Relaxed structures: I4/mmm Pt2Si(100) on P21/c HfO2(111)

2 cells of Pt2Si(100) on 1 of HfO2(111), with [01-1] along [1-10]; the film is strained by +3.7% and +0.1% in the plane and −2.1% along its normal. The learned potential PET-MAD placed the film on the substrate, for up to three pairs of terminations. DFT then relaxed up to 6 Å on each side of the interface, with the rest of the substrate held and the rest of the film rigid, and the same atoms of each slab alone.

The interface (28 Hf, 56 O, 24 Pt and 12 Si atoms), relaxed in r2SCAN+rVV10:
120
Lattice="7.2577 0 0 -3.0792 6.7073 0 0 0 44.8" pbc="T T F"
O 6.05 1.411 7.273
O 3.15 2.099 7.532
O -2.011 6.27 7.584
O 1.466 5.434 7.788
Hf 3.311 6.417 8.213
Hf 2.819 0.131 8.282
Hf 5.031 2.633 8.463
Hf 1.735 3.395 8.545
O -0.323 3.401 8.918
O 3.644 4.27 8.869
O 4.726 0.867 9.396
O 1.789 1.541 9.523
O -0.544 5.865 10.052
O 3.813 6.518 10.25
O 1.659 4.09 10.473
O 5.049 3.1 10.67
Hf -0.353 4.079 10.989
Hf 3.553 4.56 11.109
Hf 1.497 0.549 11.266
Hf 5.364 1.019 11.383
O -0.002 1.998 11.707
O 3.383 0.969 11.9
O -1.891 5.281 12.11
O 2.544 5.975 12.366
O 3.06 3.529 12.821
O 0.246 4.245 13.08
O 5.3 1.898 13.309
O 1.431 0.823 13.489
Hf 3.329 1.791 13.851
Hf -0.057 2.284 13.935
Hf 2.095 4.954 14.083
Hf -1.291 5.447 14.168
O 0.607 6.415 14.53
O 3.996 5.34 14.709
O 1.792 2.993 14.939
O -1.022 3.709 15.198
O -0.514 1.234 15.631
O 3.93 1.95 15.89
O -1.353 6.31 16.119
O 2.035 5.235 16.299
Hf 3.934 6.203 16.661
Hf 0.547 6.696 16.746
Hf 5.778 2.659 16.894
Hf 2.392 3.152 16.978
O 4.29 4.12 17.34
O 0.421 3.045 17.52
O 5.475 0.698 17.749
O 2.662 1.414 18.008
O 0.09 5.646 18.442
O -2.724 6.363 18.701
O 2.33 4.016 18.93
O 5.719 2.941 19.11
Hf 0.359 3.908 19.472
Hf 4.231 4.401 19.556
Hf 2.204 0.365 19.705
Hf 6.075 0.858 19.789
O 0.716 1.826 20.151
O 4.105 0.751 20.331
O -1.178 5.11 20.56
O 3.266 5.827 20.819
O 3.802 3.369 21.268
O 0.957 4.055 21.523
O 6.026 1.659 21.766
O 2.147 0.655 21.939
Hf 4.045 1.62 22.283
Hf 0.651 2.095 22.39
Hf 2.795 4.825 22.525
Hf -0.588 5.257 22.605
O 1.266 6.246 22.964
O 4.687 5.264 23.144
O 2.529 2.862 23.375
O -0.402 3.478 23.576
O 0.334 1.12 24.183
O 4.647 1.752 24.337
O -0.635 5.936 24.622
O 2.74 5.155 24.716
Hf -2.61 6 25.151
Hf 1.141 6.596 25.24
Hf -0.749 2.553 25.354
Hf 3.162 3.075 25.358
O 5.007 3.937 25.69
O 1.094 3.347 25.847
O 6.116 0.589 26.116
O 2.994 1.298 26.21
Si 1.188 3.715 27.511
Pt 1.599 0.546 27.674
Si 6.307 0.204 27.804
Pt 3.32 4.516 28.007
Pt 0.964 5.957 27.978
Pt -0.379 2.381 28.463
Pt 2.404 2.646 29.736
Si 4.773 3.478 29.661
Pt 4.987 1.038 29.84
Pt -2.718 6.113 29.809
Si 2.665 0.256 29.88
Pt -0.317 4.542 29.973
Si 6.306 0.195 31.738
Si 1.145 3.591 31.686
Pt 3.492 4.391 31.683
Pt 1.339 1.111 31.764
Pt -1.227 2.72 31.769
Pt 0.904 6.1 31.793
Si 2.668 0.233 33.678
Pt 5.005 1.074 33.675
Pt 2.417 2.744 33.675
Si 4.757 3.587 33.678
Pt -0.163 4.427 33.675
Pt -2.752 6.098 33.675
Pt 1.336 1.098 35.562
Pt -1.169 2.717 35.562
Pt 3.425 4.451 35.562
Pt 0.921 6.071 35.562
Si 6.298 0.231 35.71
Si 1.13 3.584 35.71
Pt 4.891 1.149 37.448
Pt 2.54 2.664 37.446
Pt -0.277 4.503 37.448
Pt -2.628 6.017 37.446
Si 2.67 0.231 37.486
Si 4.759 3.585 37.486

The strained slab of I4/mmm Pt2Si(100) alone (24 Pt and 12 Si atoms), relaxed in r2SCAN+rVV10:
36
Lattice="7.2577 0 0 -3.0792 6.7073 0 0 0 23.04" pbc="T T F"
Si 6.313 0.232 6.721
Si 1.144 3.585 6.721
Pt 1.265 1.162 6.778
Pt -1.065 2.655 6.778
Pt 3.354 4.516 6.778
Pt 1.024 6.008 6.778
Si 2.683 0.232 8.523
Si 4.773 3.585 8.523
Pt 4.982 1.095 8.664
Pt 2.474 2.722 8.664
Pt -0.187 4.449 8.664
Pt -2.694 6.075 8.664
Si 6.311 0.232 10.555
Pt 1.398 1.071 10.55
Pt -1.201 2.747 10.55
Si 1.143 3.586 10.555
Pt 3.487 4.425 10.55
Pt 0.888 6.1 10.55
Si 2.683 0.233 12.482
Pt 5.021 1.074 12.479
Pt 2.432 2.744 12.479
Si 4.773 3.587 12.482
Pt -0.148 4.428 12.479
Pt -2.736 6.098 12.479
Pt 1.351 1.098 14.366
Pt -1.153 2.717 14.366
Pt 3.441 4.452 14.366
Pt 0.936 6.071 14.366
Si 6.314 0.231 14.514
Si 1.145 3.585 14.514
Pt 2.555 2.664 16.25
Pt -2.613 6.018 16.25
Si 2.686 0.231 16.29
Pt 4.907 1.15 16.252
Si 4.775 3.585 16.29
Pt -0.262 4.503 16.252
